Relaxed surfaces of NiPt6Ga2 (C2/m)

Miller indices refer to the conventional cell with roughly a = 8.7 Å, b = 3.9 Å, c = 8.2 Å, beta = 108.4°. A slab's termination, or an adsorbate's site, needn't be the most stable one. Unless it was free, the lattice is the bulk crystal's, which may come from another functional.

A (310) slab with H added as an adsorbate (16 Ga, 1 H, 8 Ni and 48 Pt atoms, net moment 0.1 μB), relaxed in r2SCAN with the first 36 atoms held:
73
Lattice="7.3804 0 0 -2.7925 15.8854 0 0 0 21.1622" pbc="T T F"
Pt 1.686 4.387 5.903
Ga 3.779 6.042 5.926
Pt 0.289 12.33 5.903
Ga 2.383 13.985 5.926
Ga 2.186 1.748 6.026
Pt -0.395 2.501 5.959
Pt 4.33 3.446 5.969
Pt -0.917 5.321 5.994
Pt 1.194 7.109 5.989
Ni -1.303 7.898 5.989
Ga 0.79 9.69 6.026
Pt -1.791 10.444 5.959
Pt 2.934 11.389 5.969
Pt -2.313 13.264 5.994
Pt -0.202 15.052 5.989
Ni -2.699 15.841 5.989
Pt 4.972 0.655 6.054
Pt 3.576 8.598 6.054
Ga 0.553 5.503 8.13
Pt 5.227 6.685 8.106
Ga -0.843 13.446 8.13
Pt 3.831 14.627 8.106
Ga 6.281 1.273 8.233
Pt 3.654 1.954 8.22
Pt 1.048 2.922 8.201
Pt 5.763 3.858 8.221
Pt 3.164 4.839 8.246
Ni 2.749 7.393 8.205
Ga 4.884 9.216 8.233
Pt 2.258 9.897 8.22
Pt -0.348 10.864 8.201
Pt 4.367 11.801 8.221
Pt 1.768 12.781 8.246
Ni 1.353 15.336 8.205
Pt 1.607 0.102 8.35
Pt 0.21 8.045 8.35
Pt 1.912 6.108 10.308
Pt 0.524 14.055 10.308
Pt 0.333 1.401 10.4
Pt -0.125 4.251 10.45
Ga 4.62 4.964 10.427
Ni -0.634 6.76 10.449
Pt -1.031 9.325 10.415
Pt 3.75 10.32 10.444
Pt -1.524 12.214 10.442
Ga 3.232 12.906 10.428
Ga 2.957 0.715 10.542
Pt 5.144 2.406 10.466
Pt 2.474 3.286 10.465
Pt 4.271 7.494 10.546
Ga 1.579 8.658 10.521
Pt 1.084 11.239 10.463
Ni -2.023 14.725 10.457
Pt 2.874 15.446 10.538
Ga 1.333 4.479 12.641
Pt 5.917 5.592 12.604
Ga -0.056 12.416 12.638
Pt 4.543 13.521 12.61
Ga 7.105 0.191 12.715
Pt 4.434 0.902 12.661
Pt 3.889 3.734 12.706
Ni 3.414 6.278 12.663
Pt 0.922 7.066 12.659
Ga 5.72 8.136 12.726
Pt 3.033 8.852 12.661
Pt 5.177 10.724 12.698
Pt 2.527 11.674 12.702
Ni 2.041 14.215 12.66
Pt -0.457 14.988 12.671
Pt 1.826 1.811 12.757
Pt 6.577 2.813 12.795
Pt 0.439 9.79 12.762
H 6.532 2.868 14.353

A (310) slab with H added as an adsorbate (16 Ga, 1 H, 8 Ni and 48 Pt atoms, net moment 0.2 μB), relaxed in r2SCAN with the first 36 atoms held:
73
Lattice="7.3804 0 0 -2.7925 15.8854 0 0 0 21.1622" pbc="T T F"
Pt 1.686 4.387 5.903
Ga 3.779 6.042 5.926
Pt 0.289 12.33 5.903
Ga 2.383 13.985 5.926
Ga 2.186 1.748 6.026
Pt -0.395 2.501 5.959
Pt 4.33 3.446 5.969
Pt -0.917 5.321 5.994
Pt 1.194 7.109 5.989
Ni -1.303 7.898 5.989
Ga 0.79 9.69 6.026
Pt -1.791 10.444 5.959
Pt 2.934 11.389 5.969
Pt -2.313 13.264 5.994
Pt -0.202 15.052 5.989
Ni -2.699 15.841 5.989
Pt 4.972 0.655 6.054
Pt 3.576 8.598 6.054
Ga 0.553 5.503 8.13
Pt 5.227 6.685 8.106
Ga -0.843 13.446 8.13
Pt 3.831 14.627 8.106
Ga 6.281 1.273 8.233
Pt 3.654 1.954 8.22
Pt 1.048 2.922 8.201
Pt 5.763 3.858 8.221
Pt 3.164 4.839 8.246
Ni 2.749 7.393 8.205
Ga 4.884 9.216 8.233
Pt 2.258 9.897 8.22
Pt -0.348 10.864 8.201
Pt 4.367 11.801 8.221
Pt 1.768 12.781 8.246
Ni 1.353 15.336 8.205
Pt 1.607 0.102 8.35
Pt 0.21 8.045 8.35
Pt 1.932 6.106 10.308
Pt 0.533 14.054 10.312
Pt 0.374 1.378 10.423
Pt 5.153 2.358 10.448
Pt -0.125 4.261 10.445
Pt -1.021 9.318 10.414
Pt 3.761 10.294 10.44
Pt -1.51 12.198 10.439
Ga 3.246 12.882 10.429
Ga 2.991 0.712 10.525
Pt 2.492 3.298 10.463
Ga 4.648 4.933 10.457
Ni -0.608 6.76 10.47
Ga 1.587 8.652 10.526
Pt 1.097 11.234 10.463
Ni -2.006 14.704 10.46
Pt 2.899 15.415 10.549
Pt 4.3 7.46 10.559
Ga 1.344 4.453 12.636
Ga -0.041 12.399 12.637
Pt 4.565 13.484 12.614
Ga 7.147 0.141 12.74
Pt 4.468 0.871 12.665
Pt 1.891 1.803 12.748
Pt 6.638 2.712 12.685
Pt 5.983 5.55 12.694
Ni 3.439 6.269 12.671
Pt 0.945 7.046 12.658
Ga 5.746 8.115 12.726
Pt 3.052 8.835 12.665
Pt 5.195 10.7 12.694
Pt 2.544 11.649 12.705
Ni 2.065 14.19 12.671
Pt -0.437 14.972 12.681
Pt 3.924 3.705 12.764
Pt 0.458 9.771 12.762
H 4.753 4.842 13.791

A (310) slab with H added as an adsorbate (16 Ga, 1 H, 8 Ni and 48 Pt atoms, net moment 0.2 μB), relaxed in r2SCAN with the first 36 atoms held:
73
Lattice="7.3804 0 0 -2.7925 15.8854 0 0 0 21.1622" pbc="T T F"
Pt 1.686 4.387 5.903
Ga 3.779 6.042 5.926
Pt 0.289 12.33 5.903
Ga 2.383 13.985 5.926
Ga 2.186 1.748 6.026
Pt -0.395 2.501 5.959
Pt 4.33 3.446 5.969
Pt -0.917 5.321 5.994
Pt 1.194 7.109 5.989
Ni -1.303 7.898 5.989
Ga 0.79 9.69 6.026
Pt -1.791 10.444 5.959
Pt 2.934 11.389 5.969
Pt -2.313 13.264 5.994
Pt -0.202 15.052 5.989
Ni -2.699 15.841 5.989
Pt 4.972 0.655 6.054
Pt 3.576 8.598 6.054
Ga 0.553 5.503 8.13
Pt 5.227 6.685 8.106
Ga -0.843 13.446 8.13
Pt 3.831 14.627 8.106
Ga 6.281 1.273 8.233
Pt 3.654 1.954 8.22
Pt 1.048 2.922 8.201
Pt 5.763 3.858 8.221
Pt 3.164 4.839 8.246
Ni 2.749 7.393 8.205
Ga 4.884 9.216 8.233
Pt 2.258 9.897 8.22
Pt -0.348 10.864 8.201
Pt 4.367 11.801 8.221
Pt 1.768 12.781 8.246
Ni 1.353 15.336 8.205
Pt 1.607 0.102 8.35
Pt 0.21 8.045 8.35
Pt 1.937 6.107 10.313
Pt 0.535 14.054 10.312
Pt 0.369 1.387 10.432
Pt 5.162 2.351 10.443
Pt -0.117 4.26 10.434
Ga 4.648 4.933 10.438
Pt -1.019 9.32 10.416
Pt 3.763 10.293 10.439
Pt -1.51 12.202 10.438
Ga 3.248 12.881 10.428
Ga 2.988 0.711 10.526
Pt 2.494 3.298 10.466
Ni -0.603 6.763 10.465
Ga 1.59 8.653 10.527
Pt 1.097 11.236 10.463
Ni -2.002 14.71 10.461
Pt 2.901 15.414 10.55
Pt 4.304 7.463 10.563
Ga 1.366 4.465 12.627
Pt 5.966 5.586 12.64
Ga -0.04 12.397 12.642
Pt 4.565 13.488 12.612
Ga 7.141 0.148 12.742
Pt 4.471 0.853 12.662
Pt 1.885 1.786 12.746
Pt 6.648 2.744 12.719
Pt 3.916 3.701 12.731
Ni 3.447 6.269 12.676
Pt 0.957 7.054 12.667
Ga 5.75 8.125 12.737
Pt 3.059 8.838 12.667
Pt 5.199 10.705 12.694
Pt 2.549 11.647 12.704
Ni 2.062 14.179 12.669
Pt -0.436 14.965 12.684
Pt 0.462 9.774 12.764
H 5.483 3.903 13.611

A (310) slab with O added as an adsorbate (16 Ga, 8 Ni, 1 O and 48 Pt atoms, net moment 0.1 μB), relaxed in r2SCAN with the first 36 atoms held:
73
Lattice="7.3804 0 0 -2.7925 15.8854 0 0 0 21.1622" pbc="T T F"
Pt 1.686 4.387 5.903
Ga 3.779 6.042 5.926
Pt 0.289 12.33 5.903
Ga 2.383 13.985 5.926
Ga 2.186 1.748 6.026
Pt -0.395 2.501 5.959
Pt 4.33 3.446 5.969
Pt -0.917 5.321 5.994
Pt 1.194 7.109 5.989
Ni -1.303 7.898 5.989
Ga 0.79 9.69 6.026
Pt -1.791 10.444 5.959
Pt 2.934 11.389 5.969
Pt -2.313 13.264 5.994
Pt -0.202 15.052 5.989
Ni -2.699 15.841 5.989
Pt 4.972 0.655 6.054
Pt 3.576 8.598 6.054
Ga 0.553 5.503 8.13
Pt 5.227 6.685 8.106
Ga -0.843 13.446 8.13
Pt 3.831 14.627 8.106
Ga 6.281 1.273 8.233
Pt 3.654 1.954 8.22
Pt 1.048 2.922 8.201
Pt 5.763 3.858 8.221
Pt 3.164 4.839 8.246
Ni 2.749 7.393 8.205
Ga 4.884 9.216 8.233
Pt 2.258 9.897 8.22
Pt -0.348 10.864 8.201
Pt 4.367 11.801 8.221
Pt 1.768 12.781 8.246
Ni 1.353 15.336 8.205
Pt 1.607 0.102 8.35
Pt 0.21 8.045 8.35
Pt 0.539 14.052 10.316
Pt 0.358 1.373 10.398
Pt -0.121 4.235 10.428
Ga 4.592 4.931 10.419
Pt 1.928 6.085 10.355
Ni -0.632 6.737 10.387
Pt -0.996 9.313 10.445
Pt 3.781 10.298 10.424
Pt -1.501 12.197 10.44
Ga 3.255 12.888 10.429
Ga 2.99 0.712 10.514
Pt 5.134 2.369 10.456
Pt 2.479 3.305 10.517
Ga 1.624 8.655 10.476
Pt 1.105 11.233 10.463
Ni -1.998 14.702 10.462
Pt 2.9 15.415 10.54
Pt 4.285 7.465 10.587
Pt 0.768 7.301 12.542
Pt 5.881 5.614 12.557
Pt 4.603 13.487 12.623
Pt 4.5 0.848 12.667
Pt 1.886 1.716 12.704
Pt 6.664 2.682 12.685
Pt 4.059 3.569 12.738
Ga 0.969 4.638 12.746
Ni 3.28 6.374 12.742
Ga 5.658 8.165 12.741
Pt 2.976 8.932 12.657
Pt 5.15 10.708 12.707
Pt 2.563 11.701 12.702
Ga -0.062 12.466 12.672
Ni 2.103 14.205 12.677
Pt -0.389 14.952 12.711
Ga 7.165 0.124 12.752
Pt 0.421 9.977 12.825
O 2.649 4.817 13.572

A (310) slab (16 Ga, 8 Ni and 48 Pt atoms), relaxed in r2SCAN with the first 36 atoms held:
72
Lattice="7.3804 0 0 -2.7925 15.8854 0 0 0 21.1622" pbc="T T F"
Pt 1.686 4.387 5.903
Ga 3.779 6.042 5.926
Pt 0.289 12.33 5.903
Ga 2.383 13.985 5.926
Ga 2.186 1.748 6.026
Pt -0.395 2.501 5.959
Pt 4.33 3.446 5.969
Pt -0.917 5.321 5.994
Pt 1.194 7.109 5.989
Ni -1.303 7.898 5.989
Ga 0.79 9.69 6.026
Pt -1.791 10.444 5.959
Pt 2.934 11.389 5.969
Pt -2.313 13.264 5.994
Pt -0.202 15.052 5.989
Ni -2.699 15.841 5.989
Pt 4.972 0.655 6.054
Pt 3.576 8.598 6.054
Ga 0.553 5.503 8.13
Pt 5.227 6.685 8.106
Ga -0.843 13.446 8.13
Pt 3.831 14.627 8.106
Ga 6.281 1.273 8.233
Pt 3.654 1.954 8.22
Pt 1.048 2.922 8.201
Pt 5.763 3.858 8.221
Pt 3.164 4.839 8.246
Ni 2.749 7.393 8.205
Ga 4.884 9.216 8.233
Pt 2.258 9.897 8.22
Pt -0.348 10.864 8.201
Pt 4.367 11.801 8.221
Pt 1.768 12.781 8.246
Ni 1.353 15.336 8.205
Pt 1.607 0.102 8.35
Pt 0.21 8.045 8.35
Pt 1.926 6.108 10.312
Pt 0.531 14.05 10.311
Pt 0.369 1.376 10.416
Pt 5.153 2.363 10.443
Pt -0.12 4.26 10.444
Ga 4.634 4.947 10.425
Pt -1.024 9.32 10.417
Pt 3.756 10.302 10.442
Pt -1.518 12.202 10.444
Ga 3.236 12.885 10.43
Ga 2.98 0.708 10.531
Pt 2.485 3.289 10.463
Ni -0.617 6.763 10.454
Ga 1.586 8.653 10.532
Pt 1.089 11.232 10.463
Ni -2.013 14.705 10.454
Pt 4.286 7.479 10.551
Pt 2.889 15.419 10.552
Ga 1.337 4.479 12.638
Pt 5.935 5.559 12.609
Ga -0.059 12.418 12.636
Pt 4.544 13.504 12.61
Ga 7.125 0.171 12.732
Pt 4.442 0.901 12.668
Pt 6.578 2.772 12.699
Pt 3.921 3.719 12.705
Ni 3.432 6.264 12.666
Pt 0.932 7.062 12.666
Ga 5.735 8.115 12.729
Pt 3.045 8.842 12.669
Pt 5.182 10.707 12.698
Pt 2.528 11.663 12.707
Ni 2.04 14.208 12.67
Pt -0.461 14.999 12.668
Pt 1.84 1.837 12.763
Pt 0.446 9.784 12.766
